Relaxed point defects in Pr2TeSiO4 (Pbcm)

Each is one defect in a periodic cell, named by the atoms that it adds and removes. Nearby atoms may have rearranged, and its site needn't be the most stable one. Unless it was free, the lattice is the bulk crystal's, which may come from another functional.

Te in place of one Pr atom (O32Pr15Si8Te9, charge -4, atomic moments summing to 0.6 μB), loosely relaxed in r2SCAN:
64
Lattice="6.3729 -7.2928 0 -6.3729 -7.2928 0 0 0 -11.3018" pbc="T T T"
Pr 2.714 -9.315 -11.23
Si -0.413 -1.446 -11.181
O -5.704 -7.223 -11.063
O 1.726 -6.723 -10.91
O -1.714 -10.457 -10.847
O -1.458 -2.705 -10.75
O 0.386 -9.022 -10.02
O -0.182 -5.305 -9.959
O -0.395 -12.662 -9.904
O 0.599 -1.841 -9.826
Pr 0.723 -7.03 -8.578
Pr -0.673 -3.389 -8.614
Pr -0.721 -10.653 -8.524
Pr -5.661 -7.042 -8.509
Te 2.533 -11.382 -8.385
Te -2.563 -7.896 -8.435
Te 3.826 -7.842 -8.427
Te 2.611 -4.279 -8.403
O 0.291 -8.942 -6.952
O -0.29 -12.62 -6.934
O -0.297 -5.365 -6.945
O 0.313 -1.687 -6.925
O -4.659 -6.714 -6.068
O -1.678 -10.362 -6.042
O 1.701 -6.734 -6.033
O -1.69 -3.102 -6.039
Si 0.729 -12.772 -5.652
Pr -3.899 -9.129 -5.651
Si -0.714 -9.1 -5.658
Pr 2.475 -9.123 -5.665
Pr -2.441 -5.477 -5.651
Si 0.725 -5.479 -5.654
Pr 3.913 -5.478 -5.656
Si -0.714 -1.856 -5.652
O -1.694 -7.856 -5.27
O 4.692 -7.889 -5.266
O 1.698 -4.222 -5.275
O 1.71 -11.535 -5.235
O -0.292 -12.927 -4.373
O 0.313 -9.265 -4.384
O -0.297 -5.595 -4.364
O 0.292 -2.011 -4.357
Te -2.546 -10.42 -2.883
Te -3.839 -6.852 -2.915
Te 2.614 -6.67 -2.904
Te -2.571 -3.069 -2.875
Pr 0.711 -11.202 -2.798
Pr 5.653 -7.6 -2.785
Pr -0.671 -7.571 -2.697
Pr 0.718 -3.922 -2.729
O 0.602 -9.114 -1.48
O -0.398 -12.879 -1.403
O -0.183 -5.653 -1.352
O 0.384 -1.933 -1.287
O -1.458 -8.251 -0.56
O 4.657 -7.79 -0.462
O 1.724 -4.234 -0.402
O 0.67 -11.026 -0.249
Si -0.412 -9.507 -0.126
Pr -3.66 -8.926 -0.079
Si 0.546 -12.771 -0.004
Te -3.279 -5.477 -0.001
Si 0.713 -5.479 -0.005
Pr 3.835 -5.475 -0.005

Te in place of one Si atom (O32Pr16Si7Te9, charge +2), loosely relaxed in r2SCAN:
64
Lattice="6.3729 -7.2928 0 -6.3729 -7.2928 0 0 0 -11.3018" pbc="T T T"
Pr 3.834 -5.467 -11.29
O -1.656 -10.369 -10.9
O 1.704 -6.715 -10.914
O -1.663 -3.034 -10.906
O -0.39 -12.722 -9.973
O 0.341 -8.967 -10.02
O -0.279 -5.305 -10.033
O 0.332 -1.583 -10.045
O -3.71 -7.204 -9.932
Te 2.563 -11.51 -8.511
Pr -0.686 -10.659 -8.507
Te 3.807 -7.861 -8.488
Pr 0.788 -6.952 -8.499
Te 2.559 -4.102 -8.499
Pr -0.725 -3.341 -8.495
Te -2.5 -7.689 -8.359
Pr -5.699 -7.047 -8.324
O 0.216 -8.892 -7.009
O -0.312 -5.296 -6.963
O -0.321 -12.6 -6.943
O 0.274 -1.699 -6.929
O -1.73 -10.332 -6.107
O 1.689 -6.697 -6.084
O -1.749 -3.069 -6.068
O -4.72 -6.719 -5.984
Si -0.776 -9.069 -5.701
Pr 2.436 -9.079 -5.684
Si 0.691 -5.468 -5.666
Pr -2.507 -5.414 -5.659
Pr 3.869 -5.447 -5.671
Si -0.766 -1.841 -5.652
Si 0.676 -12.748 -5.636
Pr -3.955 -9.154 -5.634
O -1.803 -7.835 -5.374
O 1.643 -11.488 -5.25
O 4.641 -7.871 -5.268
O 1.668 -4.223 -5.25
O -0.356 -12.897 -4.364
O 0.246 -9.195 -4.416
O -0.335 -5.639 -4.382
O 0.256 -1.988 -4.367
Pr 0.646 -11.149 -2.92
Te -2.592 -10.333 -2.867
Pr 5.556 -7.625 -2.899
Pr -0.709 -7.574 -2.818
Te 2.523 -6.742 -2.839
Pr 0.695 -3.934 -2.848
Te -2.617 -3.114 -2.829
Te -3.893 -6.743 -2.692
O -0.534 -12.76 -1.448
O 0.332 -9.268 -1.311
O -0.294 -5.617 -1.305
O 0.321 -1.959 -1.314
O 1.71 -11.526 -0.424
O -1.645 -7.866 -0.38
O 4.725 -7.821 -0.429
O 1.704 -4.233 -0.432
Te 0.79 -13.14 -0.144
Pr -3.837 -9.218 -0.02
Si -0.673 -9.119 -0.009
Pr 2.497 -9.074 -0.016
Si 0.732 -5.473 -0.024
Pr -2.35 -5.413 -0.016
Si -0.685 -1.792 -0.022

Te in place of one Si atom (O32Pr16Si7Te9, charge +1, atomic moments summing to 0.6 μB), loosely relaxed in r2SCAN:
64
Lattice="6.3729 -7.2928 0 -6.3729 -7.2928 0 0 0 -11.3018" pbc="T T T"
Si -0.682 -9.113 -11.284
Pr 2.482 -9.12 -11.267
Pr -2.392 -5.462 -11.256
Si 0.729 -5.455 -11.289
Pr 3.836 -5.466 -11.26
Pr -3.84 -9.178 -11.1
O -1.655 -10.366 -10.869
O 1.681 -6.725 -10.907
O -1.692 -3.042 -10.883
O -4.244 -6.789 -10.523
O -0.325 -12.8 -10.055
O 0.349 -8.986 -9.999
O -0.278 -5.296 -9.993
O 0.284 -1.602 -10.019
Te 2.578 -11.448 -8.502
Pr -0.658 -10.663 -8.486
Te 3.803 -7.818 -8.461
Pr 0.717 -6.992 -8.458
Te 2.557 -4.142 -8.467
Pr -0.737 -3.321 -8.478
Pr -5.581 -7.005 -8.4
Te -2.469 -7.9 -8.347
O -0.27 -12.61 -6.967
O 0.308 -8.997 -6.924
O -0.288 -5.287 -6.949
O 0.285 -1.678 -6.939
O 1.676 -6.714 -6.059
O -1.705 -3.086 -6.055
O -1.675 -10.4 -5.958
O -4.671 -6.726 -6.032
Pr 3.898 -5.531 -5.759
Si 0.72 -12.766 -5.654
Pr -3.906 -9.178 -5.716
Pr 2.469 -9.163 -5.71
Pr -2.454 -5.506 -5.704
Si 0.725 -5.446 -5.65
Si -0.737 -1.836 -5.652
Si -0.72 -9.113 -5.635
O 4.64 -7.891 -5.252
O 1.723 -4.214 -5.258
O 1.7 -11.528 -5.244
O -1.678 -7.859 -5.212
O -0.326 -12.92 -4.397
O -0.308 -5.58 -4.369
O 0.274 -1.965 -4.362
O 0.322 -9.228 -4.349
Pr 0.608 -11.147 -2.898
Pr 5.556 -7.572 -2.877
Te -2.75 -10.013 -2.779
Pr -0.602 -7.516 -2.817
Te -3.746 -6.825 -2.821
Te 2.559 -6.572 -2.844
Pr 0.664 -3.873 -2.812
Te -2.626 -3.126 -2.808
O -0.781 -12.551 -1.591
O 0.334 -9.27 -1.279
O -0.284 -5.587 -1.281
O 0.282 -1.954 -1.297
O 1.673 -11.739 -0.581
O 4.636 -7.857 -0.421
O 1.703 -4.202 -0.367
Te 0.674 -13.32 -0.324
O -1.637 -7.85 -0.349
Si -0.725 -1.797 -0.013

Pr in place of one O atom (O31Pr17Si8Te8, charge +1, atomic moments summing to 1.2 μB), loosely relaxed in r2SCAN:
64
Lattice="6.3729 -7.2928 0 -6.3729 -7.2928 0 0 0 -11.3018" pbc="T T T"
O 1.652 -6.77 -10.896
O -1.757 -3.04 -10.92
O -1.718 -10.37 -10.827
O -0.283 -12.662 -10.068
Pr -4.019 -9.86 -10.109
O 0.208 -8.925 -10.017
O -0.308 -5.287 -10.02
O 0.148 -1.597 -10.005
Te 2.525 -11.566 -8.591
Pr -0.663 -10.677 -8.481
Te 3.713 -8.014 -8.489
Pr 0.655 -7.047 -8.477
Pr -0.84 -3.355 -8.465
Te -2.602 -7.77 -8.404
Pr -5.782 -6.958 -8.428
Te 2.802 -4.707 -8.251
O -0.271 -5.291 -6.978
O 0.285 -1.7 -6.964
O -0.333 -12.591 -6.925
O 0.282 -8.972 -6.948
O -1.728 -10.344 -6.052
O -4.72 -6.702 -6.066
O -1.72 -3.062 -6.05
O 1.666 -6.731 -5.996
Pr -2.463 -5.458 -5.811
Si 0.721 -12.714 -5.66
Si -0.743 -9.104 -5.66
Si 0.718 -5.451 -5.66
Si -0.733 -1.814 -5.665
Pr -3.916 -9.083 -5.644
Pr 2.448 -9.077 -5.629
Pr 3.915 -5.409 -5.479
O 1.698 -11.452 -5.353
O -1.703 -7.845 -5.253
O 4.68 -7.839 -5.274
O 1.683 -4.19 -5.263
O 0.273 -9.245 -4.365
O -0.332 -5.569 -4.393
O 0.283 -1.939 -4.366
O -0.277 -12.859 -4.349
Te -3.676 -6.327 -3.09
Pr 5.562 -7.552 -2.877
Pr -0.702 -7.535 -2.874
Pr 0.664 -3.928 -2.855
Pr 0.643 -11.151 -2.803
Te -2.639 -10.325 -2.843
Te 3.751 -10.269 -2.815
Te 2.523 -6.697 -2.819
O -0.33 -12.887 -1.351
O 0.2 -9.24 -1.292
O -0.299 -5.587 -1.313
O 0.159 -1.958 -1.342
Pr -4.082 -8.188 -0.954
O 1.634 -11.449 -0.452
O -1.715 -7.777 -0.457
O 4.587 -7.833 -0.421
O 1.712 -4.29 -0.361
Si 0.798 -12.841 -0.064
Pr -2.449 -5.257 -0.12
Si -0.823 -9.077 -0.002
Pr 2.361 -9.101 -0.007
Si 0.703 -5.516 -0.002
Pr 3.955 -5.528 -0.044
Si -0.82 -1.78 -0.025

Pr in place of one O atom (O31Pr17Si8Te8, charge +5), loosely relaxed in r2SCAN:
64
Lattice="6.3729 -7.2928 0 -6.3729 -7.2928 0 0 0 -11.3018" pbc="T T T"
Si -0.118 -11.695 -11.289
Pr -3.668 -9.71 -11.23
Pr 2.519 -9.29 -11.23
Pr 3.721 -5.941 -11.151
O -1.232 -10.502 -11.052
O 1.595 -6.931 -10.94
O -1.565 -3.149 -10.89
O 0.455 -1.594 -10.107
O -0.358 -12.674 -9.997
O -0.261 -5.381 -10.046
O 0.336 -8.963 -9.933
Te -2.783 -7.819 -8.764
Te 2.536 -11.623 -8.599
Te 2.628 -4.263 -8.563
Te 3.807 -7.97 -8.55
Pr 0.739 -7.014 -8.458
Pr -0.691 -3.427 -8.466
Pr -0.694 -10.615 -8.3
Pr -5.848 -7.041 -8.135
O -0.311 -5.334 -6.977
O 0.237 -8.88 -6.948
O 0.296 -1.78 -6.94
O -0.339 -12.556 -6.846
O -1.745 -10.284 -6.087
O 1.735 -6.69 -6.094
O -1.772 -3.109 -6.085
O -4.739 -6.723 -5.966
Si -0.781 -9.028 -5.659
Si 0.715 -5.476 -5.688
Pr -2.48 -5.418 -5.65
Si -0.755 -1.912 -5.673
Si 0.697 -12.733 -5.572
Pr -3.931 -9.125 -5.638
Pr 2.447 -9.041 -5.624
Pr 3.863 -5.386 -5.56
O 4.687 -7.899 -5.32
O -1.789 -7.801 -5.293
O 1.686 -4.214 -5.295
O 1.684 -11.487 -5.222
O 0.26 -9.204 -4.395
O -0.297 -5.637 -4.397
O 0.25 -2.042 -4.374
O -0.321 -12.902 -4.293
Pr 5.544 -7.666 -3.026
Pr 0.688 -11.137 -2.936
Te -2.559 -10.34 -2.883
Pr -0.714 -7.571 -2.878
Te 2.552 -6.809 -2.862
Pr 0.771 -3.997 -2.89
Te -3.886 -6.733 -2.711
Te -2.541 -3.196 -2.745
O 0.441 -9.148 -1.299
O -0.303 -5.679 -1.326
O 0.535 -2.03 -1.278
O -0.59 -12.651 -1.242
O 5.003 -7.893 -0.469
O 1.78 -4.467 -0.454
O -1.696 -7.923 -0.403
O 1.44 -11.474 -0.333
Pr -5.403 -6.9 -0.173
Si -0.577 -1.984 -0.061
Si -0.532 -8.942 -0.008
Si 0.714 -5.623 -0.047
Pr -2.295 -5.426 -0.021

Pr in place of one O atom (O31Pr17Si8Te8, charge -1), loosely relaxed in r2SCAN:
64
Lattice="6.3729 -7.2928 0 -6.3729 -7.2928 0 0 0 -11.3018" pbc="T T T"
Si 0.651 -5.519 -11.171
O 1.769 -6.794 -11.068
O -1.763 -10.38 -10.971
O -4.635 -6.657 -10.967
O -1.72 -2.984 -10.967
O -0.281 -12.586 -10.065
O 0.346 -9.201 -10.097
O 0.321 -1.608 -10.102
Pr -1.145 -6.2 -8.762
Pr 1.193 -7.42 -8.575
Te 2.66 -11.517 -8.531
Pr -0.748 -10.732 -8.499
Te 4.113 -7.735 -8.463
Pr -5.559 -6.917 -8.494
Te 2.502 -4.482 -8.529
Pr -0.721 -3.151 -8.49
Te -2.955 -8.532 -8.428
O -0.258 -12.558 -6.933
O 0.303 -9.132 -6.907
O -0.411 -5.046 -6.752
O 0.338 -1.617 -6.835
O 1.621 -6.701 -6.056
O -1.764 -10.382 -5.966
O -4.602 -6.621 -6.04
O -1.811 -2.922 -6.023
Si -0.756 -9.133 -5.656
Pr 3.894 -5.439 -5.674
Si 0.746 -12.706 -5.646
Pr 2.424 -8.999 -5.585
Si 0.703 -5.422 -5.627
Si -0.742 -1.764 -5.611
Pr -3.94 -9.043 -5.473
Pr -2.474 -5.27 -5.458
O -1.691 -7.826 -5.339
O 1.685 -11.435 -5.22
O 4.699 -7.781 -5.198
O 1.725 -4.214 -5.206
O -0.279 -12.878 -4.365
O 0.247 -9.235 -4.337
O -0.278 -5.615 -4.294
O 0.24 -1.985 -4.299
Te -3.814 -6.776 -2.852
Te 2.572 -6.749 -2.891
Te -2.583 -3.093 -2.857
Pr 0.67 -11.197 -2.843
Te -2.569 -10.379 -2.797
Pr -0.71 -7.561 -2.827
Pr 5.636 -7.551 -2.842
Pr 0.747 -3.982 -2.753
O 0.287 -1.955 -1.351
O -0.302 -12.902 -1.342
O 0.233 -9.23 -1.345
O -0.28 -5.653 -1.327
O 1.644 -11.465 -0.505
O 4.684 -7.82 -0.483
O 1.673 -4.268 -0.412
Pr -2.488 -5.279 -0.258
O -1.683 -7.819 -0.221
Si 0.718 -12.738 -0.054
Pr -3.924 -9.076 -0.091
Pr 2.449 -9.083 -0.079
Pr 3.857 -5.455 -0.062
Si -0.719 -1.764 -0.059
Si -0.747 -9.148 -0.012

Pr in place of one O atom (O31Pr17Si8Te8, charge -3), loosely relaxed in r2SCAN:
64
Lattice="6.3729 -7.2928 0 -6.3729 -7.2928 0 0 0 -11.3018" pbc="T T T"
Pr 2.439 -9.071 -11.291
Si 0.576 -5.458 -11.065
O -1.759 -10.396 -10.966
O -4.637 -6.657 -10.973
O 1.718 -6.741 -11.012
O -1.725 -2.975 -11.005
O -0.29 -12.602 -10.064
O 0.288 -9.144 -10.081
O 0.32 -1.592 -10.114
Pr -1.326 -6.211 -8.827
Te 2.62 -11.373 -8.574
Pr 1.112 -7.308 -8.568
Pr -0.741 -10.733 -8.496
Te 4.076 -7.775 -8.468
Pr -5.514 -6.915 -8.484
Te 2.598 -4.507 -8.509
Pr -0.598 -3.186 -8.486
Te -3 -8.565 -8.378
O -0.244 -12.562 -6.929
O 0.27 -9.113 -6.902
O -0.265 -4.975 -6.824
O 0.351 -1.611 -6.804
O -4.623 -6.647 -6.056
O 1.658 -6.702 -6.044
O -1.786 -2.955 -6.029
O -1.745 -10.413 -5.933
Pr 2.438 -9.069 -5.685
Pr 3.919 -5.47 -5.695
Pr -2.402 -5.384 -5.671
Si 0.763 -12.714 -5.642
Si -0.752 -9.159 -5.625
Si 0.752 -5.405 -5.642
Si -0.741 -1.789 -5.602
Pr -3.94 -9.06 -5.454
O -1.695 -7.88 -5.25
O 1.71 -11.456 -5.233
O 4.703 -7.802 -5.195
O 1.779 -4.215 -5.183
O -0.267 -12.882 -4.364
O 0.278 -9.253 -4.329
O -0.257 -5.622 -4.34
O 0.231 -2.011 -4.282
Te -3.82 -6.771 -2.887
Te 2.569 -6.726 -2.875
Pr 0.71 -11.195 -2.833
Te -2.568 -10.387 -2.78
Pr -0.71 -7.55 -2.821
Pr 5.629 -7.554 -2.84
Te -2.631 -3.037 -2.841
Pr 0.73 -3.991 -2.735
O 0.281 -1.936 -1.354
O -0.3 -12.906 -1.344
O 0.241 -9.224 -1.336
O -0.276 -5.632 -1.321
O 1.618 -11.451 -0.481
O 4.686 -7.793 -0.472
O 1.653 -4.238 -0.389
O -1.746 -7.873 -0.312
Pr -2.461 -5.279 -0.294
Si 0.711 -12.739 -0.05
Pr -3.934 -9.085 -0.079
Si -0.73 -1.752 -0.061
Si -0.768 -9.151 -0.027
Pr 3.82 -5.454 -0.04

Pr in place of one O atom (O31Pr17Si8Te8, charge +2, atomic moments summing to 0.6 μB), loosely relaxed in r2SCAN:
64
Lattice="6.3729 -7.2928 0 -6.3729 -7.2928 0 0 0 -11.3018" pbc="T T T"
Si -0.815 -9.102 -11.293
Pr 2.377 -9.112 -11.291
Pr 3.955 -5.584 -11.28
Si 0.697 -5.514 -11.279
O 1.668 -6.755 -10.874
O -1.723 -3.056 -10.899
O -1.655 -10.434 -10.818
Pr -3.869 -9.771 -10.237
O -0.263 -12.71 -10.061
O 0.209 -8.914 -10.011
O -0.318 -5.314 -9.992
O 0.232 -1.655 -10
Te 2.53 -11.542 -8.585
Pr -0.621 -10.692 -8.467
Te 3.749 -7.947 -8.49
Pr 0.677 -7.042 -8.473
Pr -0.812 -3.353 -8.45
Te -2.591 -7.746 -8.383
Pr -5.77 -6.979 -8.414
Te 2.701 -4.543 -8.266
O 0.282 -8.962 -6.955
O -0.266 -5.295 -6.984
O -0.34 -12.611 -6.928
O 0.279 -1.694 -6.943
O -1.72 -10.353 -6.078
O -4.717 -6.705 -6.044
O 1.682 -6.719 -6.009
O -1.721 -3.063 -6.046
Pr -2.462 -5.474 -5.873
Si 0.711 -12.719 -5.653
Pr -3.927 -9.106 -5.657
Si -0.749 -9.107 -5.672
Si 0.717 -5.454 -5.662
Pr 2.447 -9.096 -5.638
Si -0.741 -1.813 -5.646
Pr 3.902 -5.426 -5.522
O 1.682 -11.449 -5.364
O -1.721 -7.857 -5.258
O 4.659 -7.843 -5.266
O 1.666 -4.19 -5.247
O 0.267 -9.24 -4.375
O -0.339 -5.586 -4.402
O -0.29 -12.861 -4.347
O 0.272 -1.926 -4.34
Te -3.609 -6.167 -3.106
Te -2.634 -10.371 -2.877
Pr -0.688 -7.536 -2.911
Pr 5.489 -7.523 -2.887
Pr 0.619 -3.949 -2.855
Pr 0.613 -11.132 -2.793
Te 3.731 -10.227 -2.786
Te 2.507 -6.664 -2.798
O -0.342 -12.898 -1.355
O 0.188 -9.191 -1.291
Pr -4.1 -8.181 -1.26
O -0.321 -5.639 -1.274
O 0.192 -1.947 -1.334
O 1.613 -11.441 -0.442
O -1.883 -7.906 -0.37
O 4.621 -7.852 -0.393
O 1.678 -4.259 -0.318
Si 0.797 -12.853 -0.081
Pr -2.458 -5.293 -0.039
Si -0.779 -1.798 -0.001

Pr in place of one O atom (O31Pr17Si8Te8, charge +6, atomic moments summing to 0.6 μB), loosely relaxed in r2SCAN:
64
Lattice="6.3729 -7.2928 0 -6.3729 -7.2928 0 0 0 -11.3018" pbc="T T T"
Si -0.091 -11.669 -11.27
Pr 3.743 -5.902 -11.152
O -1.234 -10.496 -11.044
O 1.623 -6.908 -10.932
O -1.598 -3.131 -10.911
O -0.255 -5.375 -10.066
O 0.43 -1.597 -10.103
O -0.34 -12.654 -9.972
O 0.329 -8.955 -9.925
Te -2.927 -7.633 -8.828
Te 3.74 -8.087 -8.579
Te -3.727 -4.543 -8.561
Te 2.664 -4.171 -8.567
Pr 0.757 -7.012 -8.465
Pr -0.665 -3.471 -8.476
Pr -0.662 -10.631 -8.279
Pr -5.99 -7.098 -8.076
O 0.237 -8.871 -6.955
O -0.306 -5.352 -6.974
O 0.286 -1.835 -6.93
O -0.355 -12.547 -6.828
O -1.749 -10.271 -6.104
O 1.76 -6.685 -6.099
O -1.799 -3.123 -6.073
O -4.779 -6.753 -5.949
Si -0.783 -9.022 -5.664
Si 0.724 -5.484 -5.689
Si -0.766 -1.942 -5.661
Si 0.691 -12.744 -5.558
Pr -3.941 -9.119 -5.631
Pr 2.447 -9.015 -5.569
Pr -2.475 -5.413 -5.58
Pr 3.86 -5.369 -5.522
O 4.709 -7.897 -5.34
O -1.798 -7.8 -5.297
O 1.688 -4.219 -5.293
O 1.677 -11.495 -5.225
O 0.254 -9.206 -4.396
O -0.28 -5.653 -4.391
O 0.246 -2.063 -4.368
O -0.329 -12.902 -4.278
Pr 5.573 -7.674 -3.027
Pr 0.676 -11.15 -2.94
Te -2.55 -10.366 -2.903
Pr -0.714 -7.58 -2.881
Pr 0.778 -4.004 -2.898
Te 2.571 -6.846 -2.84
Te -2.53 -3.213 -2.773
Te -3.895 -6.771 -2.697
O 0.424 -9.153 -1.307
O -0.274 -5.682 -1.344
O 0.516 -2.037 -1.284
O -0.548 -12.632 -1.213
O 5.004 -7.877 -0.469
O 1.795 -4.453 -0.466
O -1.697 -7.926 -0.399
O 1.473 -11.44 -0.273
Pr 2.53 -9.193 -0.078
Pr -5.384 -6.891 -0.107
Si 0.732 -5.613 -0.053
Pr -2.284 -5.365 -0.135
Si -0.587 -1.977 -0.063
Pr -3.673 -9.663 -0.007
Si -0.534 -8.94 -0.002

Pr in place of one O atom (O31Pr17Si8Te8, charge +4, atomic moments summing to 0.6 μB), loosely relaxed in r2SCAN:
64
Lattice="6.3729 -7.2928 0 -6.3729 -7.2928 0 0 0 -11.3018" pbc="T T T"
Si -0.127 -11.716 -11.299
Pr -3.656 -9.695 -11.278
Pr 2.532 -9.309 -11.216
Pr 3.713 -5.94 -11.155
O -1.218 -10.492 -11.068
O 1.583 -6.934 -10.95
O -1.604 -3.188 -10.9
O 0.416 -1.676 -10.096
O -0.396 -12.646 -9.975
O -0.262 -5.383 -10.047
O 0.352 -8.967 -9.932
Te -2.789 -7.818 -8.792
Te 2.535 -11.579 -8.559
Te 2.628 -4.257 -8.567
Te 3.806 -7.953 -8.54
Pr 0.737 -7.007 -8.463
Pr -0.691 -3.415 -8.466
Pr -0.701 -10.612 -8.311
Pr -5.835 -7.015 -8.163
O 0.238 -8.871 -6.953
O -0.312 -5.33 -6.976
O 0.297 -1.764 -6.937
O -0.333 -12.537 -6.84
O -1.748 -10.273 -6.097
O 1.736 -6.687 -6.098
O -1.759 -3.093 -6.069
O -4.722 -6.711 -5.971
Si -0.778 -9.023 -5.665
Si 0.719 -5.471 -5.693
Si -0.747 -1.886 -5.664
Si 0.705 -12.731 -5.571
Pr -3.932 -9.106 -5.646
Pr 2.456 -9.038 -5.621
Pr -2.479 -5.403 -5.623
Pr 3.873 -5.389 -5.556
O 4.694 -7.878 -5.312
O -1.784 -7.793 -5.301
O 1.687 -4.209 -5.301
O 1.688 -11.483 -5.213
O 0.26 -9.208 -4.401
O -0.29 -5.636 -4.399
O 0.264 -2.025 -4.37
O -0.314 -12.899 -4.294
Pr 5.592 -7.652 -2.974
Pr 0.704 -11.151 -2.929
Te -2.555 -10.341 -2.913
Pr -0.717 -7.575 -2.874
Te 2.562 -6.8 -2.872
Pr 0.767 -4.001 -2.893
Te -2.546 -3.175 -2.763
Te -3.862 -6.715 -2.687
O -0.625 -12.639 -1.258
O 0.47 -9.161 -1.305
O -0.317 -5.672 -1.331
O 0.5 -2.076 -1.288
O 4.96 -7.941 -0.454
O 1.776 -4.477 -0.469
O -1.647 -7.92 -0.424
O 1.435 -11.487 -0.318
Pr -5.429 -6.936 -0.097
Si 0.704 -5.621 -0.054
Si -0.6 -2.03 -0.066
Si -0.503 -8.952 -0.015
Pr -2.32 -5.486 -0.011

Pr in place of one O atom (O31Pr17Si8Te8, charge -2, atomic moments summing to 0.6 μB), loosely relaxed in r2SCAN:
64
Lattice="6.3729 -7.2928 0 -6.3729 -7.2928 0 0 0 -11.3018" pbc="T T T"
Si 0.616 -5.47 -11.123
O -1.758 -10.378 -10.965
O 1.73 -6.756 -11.033
O -4.639 -6.653 -10.973
O -1.718 -2.98 -10.982
O -0.291 -12.594 -10.067
O 0.319 -9.159 -10.08
O 0.324 -1.601 -10.107
Pr -1.293 -6.204 -8.793
Te 2.63 -11.441 -8.561
Pr 1.13 -7.338 -8.559
Pr -0.742 -10.729 -8.496
Te 4.091 -7.776 -8.468
Pr -5.541 -6.921 -8.49
Te 2.584 -4.515 -8.514
Pr -0.642 -3.196 -8.493
Te -3.006 -8.553 -8.394
O -0.252 -12.566 -6.932
O 0.284 -9.121 -6.903
O -0.3 -4.99 -6.803
O 0.336 -1.63 -6.827
O -4.626 -6.651 -6.054
O 1.647 -6.701 -6.043
O -1.799 -2.955 -6.021
O -1.75 -10.407 -5.944
Pr 2.435 -9.051 -5.65
Pr 3.912 -5.463 -5.686
Si 0.756 -12.717 -5.645
Si -0.752 -9.155 -5.635
Pr -2.427 -5.362 -5.621
Si 0.74 -5.407 -5.634
Si -0.744 -1.788 -5.61
Pr -3.938 -9.058 -5.463
O -1.691 -7.868 -5.274
O 1.704 -11.459 -5.229
O 4.699 -7.801 -5.2
O 1.768 -4.214 -5.185
O -0.272 -12.886 -4.365
O 0.272 -9.251 -4.332
O -0.264 -5.613 -4.323
O 0.236 -2.002 -4.293
Te -3.814 -6.763 -2.874
Te 2.571 -6.726 -2.877
Pr 0.683 -11.196 -2.844
Te -2.574 -10.38 -2.779
Pr -0.701 -7.557 -2.831
Pr 5.631 -7.554 -2.842
Te -2.613 -3.058 -2.843
Pr 0.743 -3.98 -2.748
O 0.284 -1.942 -1.351
O -0.304 -12.902 -1.345
O 0.237 -9.218 -1.334
O -0.281 -5.634 -1.319
O 1.625 -11.454 -0.498
O 4.687 -7.8 -0.47
O 1.664 -4.241 -0.4
Pr -2.486 -5.263 -0.289
O -1.711 -7.828 -0.245
Si 0.71 -12.736 -0.054
Pr -3.925 -9.066 -0.087
Si -0.724 -1.755 -0.057
Si -0.756 -9.137 -0.012
Pr 2.445 -9.068 -0.024
Pr 3.841 -5.447 -0.049

Pr in place of one Te atom (O32Pr17Si8Te7, charge +1, atomic moments summing to 1 μB), loosely relaxed in r2SCAN:
64
Lattice="6.3729 -7.2928 0 -6.3729 -7.2928 0 0 0 -11.3018" pbc="T T T"
Pr -2.436 -5.445 -11.291
Si -0.728 -1.797 -11.162
O 4.584 -7.831 -11.123
O -1.794 -10.327 -10.937
O -4.657 -6.682 -10.88
O 1.796 -6.712 -10.923
O -1.628 -3.118 -10.896
O 0.229 -8.988 -10.062
O -0.284 -12.552 -10.03
O -0.275 -5.391 -10.046
O 0.425 -1.745 -9.977
Te 2.674 -11.02 -8.499
Pr -0.741 -10.661 -8.489
Te -2.617 -7.789 -8.491
Pr 3.786 -7.623 -8.489
Pr 0.575 -7.15 -8.486
Pr -5.63 -7.033 -8.491
Te 2.76 -4.539 -8.489
Pr -0.51 -3.477 -8.489
O 0.424 -1.743 -7.002
O -0.287 -12.553 -6.948
O 0.224 -8.989 -6.917
O -0.275 -5.388 -6.931
O -4.659 -6.683 -6.099
O -1.629 -3.118 -6.08
O -1.799 -10.327 -6.039
O 1.791 -6.712 -6.05
O 4.577 -7.831 -5.87
Si -0.73 -1.795 -5.818
Si 0.724 -12.753 -5.672
Si 0.758 -5.501 -5.658
Pr -2.44 -5.445 -5.688
Si -0.785 -9.115 -5.635
Pr 2.394 -9.145 -5.642
Pr -3.932 -9.016 -5.583
Pr 3.902 -5.33 -5.512
O 1.656 -4.187 -5.254
O 1.699 -11.525 -5.221
O -1.725 -7.844 -5.232
O -0.292 -12.963 -4.378
O -0.255 -5.663 -4.357
O 0.192 -1.803 -4.442
O 0.232 -9.295 -4.35
Pr 0.743 -11.24 -2.84
Te -2.608 -10.415 -2.84
Pr -0.734 -7.595 -2.838
Pr 5.702 -7.57 -2.835
Te 2.645 -6.789 -2.84
Te -3.803 -6.724 -2.838
Pr 0.655 -3.951 -2.837
Te -2.516 -3.076 -2.835
O -0.289 -12.959 -1.299
O 0.237 -9.295 -1.327
O -0.249 -5.663 -1.317
O 0.197 -1.809 -1.235
O 1.699 -11.523 -0.457
O -1.722 -7.844 -0.445
O 1.658 -4.188 -0.421
Pr 3.907 -5.328 -0.167
Pr -3.929 -9.015 -0.09
Si 0.726 -12.751 -0.004
Si -0.781 -9.115 -0.042
Pr 2.398 -9.142 -0.039
Si 0.762 -5.502 -0.015
